Relaxed structures from a DFT study of Ge on Si's site at the 30° Shockley partial in Si (Fd-3m)

They can include metastable forms and reference structures, such as a clean host or a free molecule. Learned potentials proposed many of the starting structures, and made any amorphous part.

The defect in the dipole's cell (GeSi575), relaxed in r2SCAN:
576
Lattice="20.5541 -18.8822 0.9265 19.5229 18.8822 -0.7957 0 0 15.3992" pbc="T T T"
Si 11.993 9.029 -0.318
Si 27.567 9.824 -0.266
Si 16.5 5.888 -0.151
Si 25.382 6.671 -0.176
Si 25.362 9.02 -0.185
Si 14.233 9.81 -0.202
Si 14.259 12.177 -0.18
Si 16.55 3.532 -0.085
Si 23.226 3.53 -0.072
Si 23.173 5.882 -0.125
Si 18.725 6.667 -0.123
Si 18.707 9.024 -0.138
Si 20.931 9.806 -0.134
Si 20.939 12.163 -0.105
Si 23.159 12.949 -0.132
Si 16.501 12.953 -0.116
Si 23.193 15.305 -0.066
Si 21.018 2.74 -0.046
Si 16.559 15.312 -0.042
Si 18.802 16.106 -0.017
Si 12.379 -0.411 0.14
Si 18.914 -0.398 0.082
Si 14.551 0.389 0.067
Si 21.118 0.386 0.062
Si 12.422 -2.779 0.265
Si 25.758 -2.746 0.255
Si 28.088 -6.662 0.405
Si 10.288 -6.036 0.435
Si 10.284 -3.727 0.436
Si 30.325 -5.843 0.508
Si 30.331 -3.454 0.452
Si 8.048 -6.727 0.555
Si 5.877 -2.774 0.67
Si 32.6 -2.718 0.83
Si 5.952 -0.392 0.849
Si 3.787 0.409 0.941
Si 39.552 -0.408 1.067
Si 37.362 0.397 1.119
Si 4.064 2.764 1.163
Si 6.332 3.53 1.243
Si 32.819 -0.376 1.281
Si 6.377 5.894 1.319
Si 33.115 3.608 1.432
Si 33.134 5.947 1.478
Si 8.626 6.647 1.518
Si 28.701 6.717 1.607
Si 28.688 9.055 1.63
Si 10.876 9.838 1.581
Si 9.185 -0.625 1.716
Si 10.949 2.694 1.68
Si 30.906 2.874 1.651
Si 13.136 5.879 1.68
Si 26.504 5.9 1.739
Si 15.357 9.03 1.737
Si 24.254 9.799 1.75
Si 13.173 3.516 1.762
Si 26.546 3.548 1.791
Si 19.842 5.88 1.811
Si 15.367 6.668 1.758
Si 22.06 6.664 1.8
Si 22.038 9.017 1.787
Si 17.59 9.809 1.783
Si 24.254 12.148 1.775
Si 17.607 12.169 1.812
Si 19.837 12.953 1.829
Si 24.473 0.391 1.944
Si 17.679 2.744 1.863
Si 24.349 2.745 1.853
Si 19.896 3.526 1.868
Si 19.887 15.31 1.901
Si 22.113 16.107 1.883
Si 15.596 -0.4 2.042
Si 22.269 -0.401 1.98
Si 28.829 -0.378 1.954
Si 11.245 0.367 2.037
Si 17.801 0.391 2.004
Si 17.964 -16.116 2.095
Si 20.19 -15.319 2.078
Si 20.178 -3.536 2.113
Si 15.725 -2.754 2.128
Si 22.395 -2.753 2.119
Si 20.24 -12.962 2.15
Si 15.822 -12.157 2.203
Si 22.469 -12.178 2.167
Si 15.822 -9.808 2.229
Si 22.486 -9.819 2.197
Si 18.038 -9.026 2.192
Si 24.719 -9.04 2.244
Si 18.015 -6.673 2.179
Si 24.708 -6.678 2.223
Si 13.57 -5.906 2.242
Si 20.233 -5.89 2.17
Si 13.527 -3.553 2.192
Si 26.901 -3.527 2.221
Si 11.388 -9.065 2.348
Si 26.94 -5.891 2.302
Si 9.169 -2.885 2.327
Si 29.125 -2.706 2.303
Si 30.89 0.614 2.263
Si 29.201 -9.852 2.403
Si 11.375 -6.727 2.37
Si 31.452 -6.662 2.466
Si 6.942 -5.957 2.499
Si 6.961 -3.618 2.546
Si 33.7 -5.905 2.662
Si 33.745 -3.54 2.737
Si 7.256 0.365 2.697
Si 36.013 -2.774 2.817
Si 2.717 -0.406 2.859
Si 0.526 0.399 2.911
Si 36.29 -0.419 3.037
Si 34.125 0.382 3.128
Si 7.477 2.706 3.151
Si 34.199 2.764 3.307
Si 32.028 6.716 3.423
Si 9.747 3.433 3.536
Si 29.792 3.717 3.542
Si 9.753 5.824 3.478
Si 29.788 6.026 3.543
Si 11.993 9.029 3.534
Si 11.988 6.648 3.579
Si 27.582 9.81 3.583
Si 14.317 2.736 3.728
Si 27.653 2.77 3.715
Si 16.494 5.883 3.7
Si 23.182 5.883 3.723
Si 18.721 6.665 3.727
Si 25.392 6.676 3.672
Si 18.706 9.023 3.711
Si 25.368 9.026 3.664
Si 14.231 9.814 3.65
Si 20.93 9.807 3.715
Si 14.253 12.183 3.675
Si 20.945 12.164 3.742
Si 16.495 12.954 3.74
Si 23.167 12.951 3.716
Si 27.695 0.402 3.847
Si 21.026 2.742 3.802
Si 16.543 3.526 3.767
Si 23.234 3.529 3.776
Si 16.548 15.314 3.817
Si 23.215 15.309 3.779
Si 18.788 16.106 3.839
Si 18.954 -0.396 3.921
Si 25.523 -0.399 3.915
Si 14.438 0.386 3.949
Si 21.158 0.389 3.901
Si 21.276 -16.115 3.995
Si 16.883 -15.315 4.043
Si 23.518 -15.321 4.021
Si 19.056 -2.75 4.028
Si 12.225 -0.429 4.047
Si 16.918 -12.958 4.11
Si 23.575 -12.962 4.095
Si 19.137 -12.172 4.084
Si 19.145 -9.815 4.114
Si 21.369 -9.033 4.118
Si 21.35 -6.677 4.104
Si 16.903 -5.892 4.105
Si 23.576 -5.898 4.132
Si 16.848 -3.539 4.053
Si 23.524 -3.541 4.067
Si 12.415 -2.775 4.123
Si 25.744 -2.746 4.108
Si 25.818 -12.187 4.161
Si 12.509 -9.834 4.243
Si 25.843 -9.82 4.183
Si 14.713 -9.029 4.164
Si 14.693 -6.68 4.155
Si 28.084 -9.04 4.3
Si 28.092 -6.66 4.253
Si 10.245 -5.915 4.292
Si 10.225 -3.554 4.299
Si 30.344 -3.452 4.29
Si 8.046 -6.726 4.406
Si 30.331 -5.841 4.351
Si 5.918 -2.792 4.513
Si 6.132 -0.43 4.636
Si 32.629 -2.734 4.659
Si 3.925 0.391 4.744
Si 30.936 0.612 4.719
Si 32.987 -0.403 5.027
Si 39.493 -0.408 4.956
Si 37.3 0.396 5.021
Si 4.083 2.756 5.002
Si 6.346 3.52 5.077
Si 6.385 5.888 5.16
Si 33.134 3.613 5.253
Si 33.14 5.95 5.323
Si 30.933 2.865 5.371
Si 8.631 6.646 5.364
Si 10.875 9.842 5.43
Si 10.922 2.68 5.545
Si 13.127 5.868 5.534
Si 28.697 6.723 5.505
Si 28.688 9.059 5.504
Si 13.158 3.5 5.616
Si 26.541 3.548 5.639
Si 26.499 5.901 5.594
Si 15.361 6.66 5.609
Si 22.061 6.664 5.646
Si 15.356 9.024 5.585
Si 22.037 9.016 5.635
Si 17.59 9.804 5.632
Si 24.252 9.799 5.599
Si 24.249 12.146 5.629
Si 28.988 -0.357 5.695
Si 17.683 2.745 5.709
Si 24.344 2.746 5.71
Si 19.899 3.527 5.715
Si 19.844 5.882 5.658
Si 17.611 12.164 5.659
Si 19.841 12.951 5.675
Si 19.895 15.309 5.743
Si 22.123 16.107 5.723
Si 15.63 -0.401 5.846
Si 17.826 0.393 5.825
Si 24.443 0.391 5.835
Si 20.183 -15.318 5.935
Si 22.246 -0.402 5.857
Si 17.955 -16.116 5.954
Si 20.236 -12.961 6.003
Si 15.827 -12.154 6.049
Si 22.466 -12.173 6.02
Si 22.487 -9.814 6.047
Si 18.039 -9.025 6.044
Si 18.014 -6.672 6.033
Si 20.231 -5.891 6.023
Si 13.533 -3.556 6.04
Si 20.175 -3.536 5.966
Si 15.73 -2.754 5.97
Si 22.391 -2.754 5.973
Si 11.089 0.348 5.987
Si 15.823 -9.806 6.079
Si 24.721 -9.033 6.096
Si 24.715 -6.67 6.072
Si 13.576 -5.909 6.085
Si 26.95 -5.878 6.148
Si 26.918 -3.51 6.066
Si 29.155 -2.69 6.138
Si 11.388 -9.068 6.173
Si 11.379 -6.731 6.171
Si 29.202 -9.853 6.252
Si 31.446 -6.656 6.318
Si 9.143 -2.874 6.305
Si 6.936 -5.959 6.354
Si 6.943 -3.622 6.424
Si 33.692 -5.898 6.52
Si 33.731 -3.529 6.603
Si 35.994 -2.765 6.676
Si 2.779 -0.405 6.655
Si 0.587 0.398 6.72
Si 7.091 0.394 6.651
Si 36.156 -0.401 6.932
Si 9.141 -0.621 6.961
Si 33.949 0.421 7.04
Si 7.448 2.724 7.021
Si 34.16 2.783 7.164
Si 9.745 5.83 7.331
Si 32.031 6.717 7.271
Si 9.732 3.442 7.393
Si 29.851 3.548 7.376
Si 29.831 5.908 7.384
Si 11.984 6.649 7.428
Si 11.993 9.028 7.381
Si 27.567 9.825 7.434
Si 16.5 5.888 7.549
Si 25.382 6.673 7.522
Si 25.362 9.021 7.514
Si 14.233 9.81 7.497
Si 14.259 12.177 7.519
Si 27.851 0.421 7.632
Si 14.331 2.736 7.574
Si 27.661 2.767 7.556
Si 16.55 3.532 7.615
Si 23.226 3.531 7.627
Si 23.172 5.883 7.574
Si 18.725 6.667 7.577
Si 18.707 9.024 7.562
Si 20.931 9.806 7.566
Si 20.939 12.163 7.594
Si 23.159 12.949 7.568
Si 16.501 12.953 7.584
Si 23.193 15.305 7.634
Si 25.638 -0.395 7.732
Si 21.018 2.741 7.653
Si 16.56 15.312 7.657
Si 18.802 16.106 7.682
Si 21.29 -16.115 7.838
Si 12.379 -0.411 7.84
Si 18.913 -0.398 7.781
Si 14.551 0.389 7.768
Si 21.116 0.387 7.761
Si 16.863 -15.317 7.898
Si 23.53 -15.323 7.861
Si 23.582 -12.964 7.939
Si 19.132 -12.173 7.936
Si 16.84 -3.537 7.905
Si 23.533 -3.535 7.914
Si 19.048 -2.751 7.879
Si 16.909 -12.959 7.962
Si 25.824 -12.193 8.005
Si 19.146 -9.816 7.964
Si 25.845 -9.824 8.03
Si 14.708 -9.033 8.014
Si 21.37 -9.032 7.969
Si 14.683 -6.683 8.008
Si 21.355 -6.674 7.953
Si 16.893 -5.891 7.957
Si 23.582 -5.893 7.981
Si 12.422 -2.779 7.965
Si 25.759 -2.745 7.954
Si 12.494 -9.819 8.094
Si 28.084 -9.04 8.148
Si 28.089 -6.659 8.104
Si 10.288 -6.035 8.134
Si 10.284 -3.727 8.135
Si 30.329 -3.443 8.147
Si 30.324 -5.835 8.204
Si 8.048 -6.726 8.254
Si 5.877 -2.773 8.37
Si 32.6 -2.716 8.529
Si 5.952 -0.392 8.548
Si 3.787 0.409 8.64
Si 39.554 -0.408 8.765
Si 37.365 0.397 8.816
Si 4.064 2.764 8.862
Si 6.332 3.53 8.943
Si 32.825 -0.374 8.978
Si 6.377 5.895 9.018
Si 33.117 3.61 9.131
Si 33.135 5.948 9.178
Si 8.626 6.648 9.218
Si 30.907 2.879 9.346
Si 28.7 6.719 9.306
Si 28.688 9.057 9.33
Si 10.877 9.839 9.278
Si 9.185 -0.625 9.416
Si 10.949 2.694 9.38
Si 13.136 5.879 9.38
Si 26.504 5.9 9.434
Si 15.357 9.03 9.436
Si 24.254 9.799 9.45
Si 13.173 3.516 9.461
Si 26.547 3.548 9.484
Si 19.843 5.881 9.51
Si 15.367 6.668 9.458
Si 22.06 6.664 9.5
Si 22.038 9.017 9.487
Si 17.59 9.809 9.483
Si 24.254 12.148 9.475
Si 17.607 12.169 9.512
Si 19.837 12.953 9.529
Si 28.834 -0.375 9.639
Si 24.475 0.391 9.637
Si 17.679 2.744 9.563
Si 24.35 2.746 9.551
Si 19.897 3.526 9.568
Si 19.887 15.31 9.6
Si 22.113 16.107 9.583
Si 15.596 -0.4 9.741
Si 22.271 -0.4 9.676
Si 11.245 0.367 9.736
Si 17.801 0.391 9.704
Si 17.966 -16.116 9.794
Si 20.191 -15.319 9.777
Si 20.24 -12.962 9.849
Si 20.178 -3.535 9.813
Si 15.725 -2.754 9.828
Si 22.396 -2.753 9.818
Si 15.823 -12.156 9.903
Si 22.47 -12.178 9.867
Si 15.823 -9.808 9.928
Si 22.487 -9.818 9.896
Si 18.038 -9.025 9.891
Si 24.719 -9.039 9.944
Si 18.016 -6.673 9.879
Si 24.709 -6.677 9.923
Si 13.571 -5.905 9.942
Si 20.233 -5.89 9.869
Si 13.527 -3.553 9.892
Si 26.904 -3.525 9.92
Si 11.388 -9.065 10.047
Si 26.941 -5.889 10.001
Si 9.169 -2.885 10.027
Si 29.127 -2.703 10.004
Si 30.896 0.619 9.952
Si 29.201 -9.852 10.102
Si 11.376 -6.727 10.07
Si 31.452 -6.662 10.161
Si 6.942 -5.957 10.199
Si 6.961 -3.618 10.245
Si 33.7 -5.905 10.361
Si 33.745 -3.54 10.436
Si 7.256 0.365 10.397
Si 36.014 -2.774 10.516
Si 2.717 -0.406 10.559
Si 0.526 0.399 10.611
Si 36.295 -0.419 10.735
Si 34.132 0.383 10.825
Si 7.477 2.706 10.851
Si 34.201 2.765 11.006
Si 32.029 6.718 11.122
Si 9.747 3.433 11.236
Si 29.793 3.719 11.239
Si 9.753 5.825 11.177
Si 29.788 6.027 11.242
Si 11.993 9.03 11.232
Si 11.988 6.649 11.278
Si 14.231 9.814 11.35
Si 27.582 9.81 11.284
Si 14.317 2.736 11.428
Si 27.651 2.776 11.409
Si 16.494 5.884 11.4
Si 23.183 5.882 11.422
Si 18.721 6.665 11.427
Si 25.393 6.674 11.37
Si 18.706 9.023 11.41
Si 25.368 9.024 11.364
Si 20.93 9.807 11.415
Si 14.253 12.183 11.374
Si 20.945 12.164 11.442
Si 16.495 12.954 11.44
Si 23.167 12.95 11.415
Si 27.683 0.414 11.516
Si 21.027 2.742 11.501
Si 16.543 3.526 11.467
Si 23.235 3.528 11.475
Si 16.547 15.314 11.517
Si 23.215 15.308 11.479
Si 18.788 16.106 11.539
Si 18.956 -0.396 11.619
Si 25.52 -0.399 11.61
Si 14.438 0.386 11.649
Si 21.161 0.389 11.599
Si 21.276 -16.116 11.695
Si 16.884 -15.314 11.743
Si 23.518 -15.322 11.721
Si 19.057 -2.749 11.727
Si 12.226 -0.429 11.746
Si 16.918 -12.957 11.809
Si 23.575 -12.962 11.795
Si 19.138 -12.172 11.784
Si 19.145 -9.815 11.813
Si 21.369 -9.033 11.818
Si 21.35 -6.676 11.803
Si 16.903 -5.891 11.805
Si 23.576 -5.898 11.832
Si 16.849 -3.539 11.752
Si 23.526 -3.541 11.766
Si 12.415 -2.775 11.822
Si 25.747 -2.746 11.807
Si 25.818 -12.188 11.861
Si 12.509 -9.833 11.943
Si 25.843 -9.82 11.883
Si 14.714 -9.028 11.863
Si 14.693 -6.679 11.855
Si 28.084 -9.041 11.999
Si 28.093 -6.661 11.952
Si 10.245 -5.915 11.992
Si 30.333 -5.846 12.048
Si 10.225 -3.554 11.999
Si 30.347 -3.459 11.987
Si 8.046 -6.726 12.106
Si 5.918 -2.792 12.213
Si 6.132 -0.43 12.336
Si 32.63 -2.734 12.358
Si 3.924 0.391 12.444
Si 30.965 0.629 12.398
Si 32.999 -0.405 12.723
Si 39.493 -0.408 12.657
Si 37.3 0.396 12.721
Si 4.083 2.755 12.702
Si 6.346 3.519 12.776
Si 6.385 5.888 12.86
Si 33.138 3.618 12.952
Si 33.143 5.954 13.023
Si 30.938 2.872 13.069
Si 8.631 6.646 13.063
Si 10.875 9.841 13.13
Si 10.922 2.68 13.245
Si 13.127 5.869 13.233
Si 28.697 6.721 13.206
Si 28.688 9.058 13.204
Si 13.158 3.501 13.316
Si 26.541 3.547 13.339
Si 26.5 5.899 13.294
Si 15.361 6.66 13.308
Si 22.062 6.663 13.346
Si 15.355 9.024 13.284
Si 22.037 9.016 13.335
Si 17.589 9.805 13.332
Si 24.253 9.797 13.299
Si 24.25 12.145 13.329
Ge 28.994 -0.358 13.401
Si 17.684 2.745 13.409
Si 24.344 2.746 13.41
Si 19.9 3.527 13.414
Si 19.845 5.881 13.357
Si 17.611 12.164 13.359
Si 19.841 12.951 13.375
Si 19.895 15.309 13.443
Si 22.123 16.107 13.423
Si 15.632 -0.401 13.546
Si 17.828 0.393 13.524
Si 24.444 0.392 13.534
Si 20.182 -15.319 13.634
Si 22.248 -0.402 13.556
Si 17.954 -16.116 13.654
Si 20.235 -12.961 13.703
Si 15.829 -12.152 13.748
Si 22.465 -12.174 13.72
Si 22.486 -9.815 13.747
Si 18.039 -9.024 13.743
Si 18.014 -6.672 13.733
Si 20.231 -5.89 13.722
Si 13.534 -3.556 13.74
Si 20.176 -3.536 13.665
Si 15.731 -2.754 13.669
Si 22.392 -2.754 13.672
Si 11.089 0.348 13.687
Si 15.824 -9.804 13.779
Si 24.719 -9.036 13.795
Si 24.713 -6.673 13.772
Si 13.576 -5.909 13.784
Si 26.947 -5.884 13.848
Si 26.915 -3.518 13.767
Si 29.157 -2.727 13.842
Si 11.388 -9.068 13.872
Si 11.379 -6.731 13.871
Si 29.202 -9.853 13.951
Si 31.446 -6.659 14.018
Si 9.143 -2.874 14.005
Si 6.936 -5.96 14.053
Si 6.943 -3.623 14.124
Si 33.691 -5.899 14.22
Si 33.731 -3.53 14.303
Si 35.994 -2.765 14.376
Si 2.778 -0.405 14.356
Si 0.586 0.398 14.421
Si 7.091 0.394 14.35
Si 36.154 -0.401 14.633
Si 9.141 -0.622 14.66
Si 33.947 0.421 14.742
Si 7.448 2.724 14.721
Si 34.159 2.783 14.864
Si 9.745 5.83 15.031
Si 32.031 6.716 14.97
Si 9.732 3.442 15.092
Si 29.852 3.543 15.077
Si 29.832 5.904 15.085
Si 11.984 6.649 15.129
Si 14.331 2.736 15.274
Si 27.658 2.772 15.261
Si 25.628 -0.396 15.437
Si 27.831 0.43 15.365
Si 21.289 -16.116 15.538
Si 16.862 -15.318 15.598
Si 23.529 -15.324 15.561
Si 23.581 -12.964 15.638
Si 19.131 -12.174 15.636
Si 16.84 -3.537 15.604
Si 23.532 -3.536 15.614
Si 19.048 -2.751 15.579
Si 16.909 -12.96 15.662
Si 25.823 -12.194 15.705
Si 19.145 -9.816 15.664
Si 25.845 -9.825 15.73
Si 14.708 -9.033 15.714
Si 21.37 -9.033 15.669
Si 14.682 -6.683 15.708
Si 21.354 -6.675 15.653
Si 16.893 -5.891 15.656
Si 23.581 -5.894 15.681
Si 12.494 -9.819 15.793
Si 28.083 -9.042 15.848
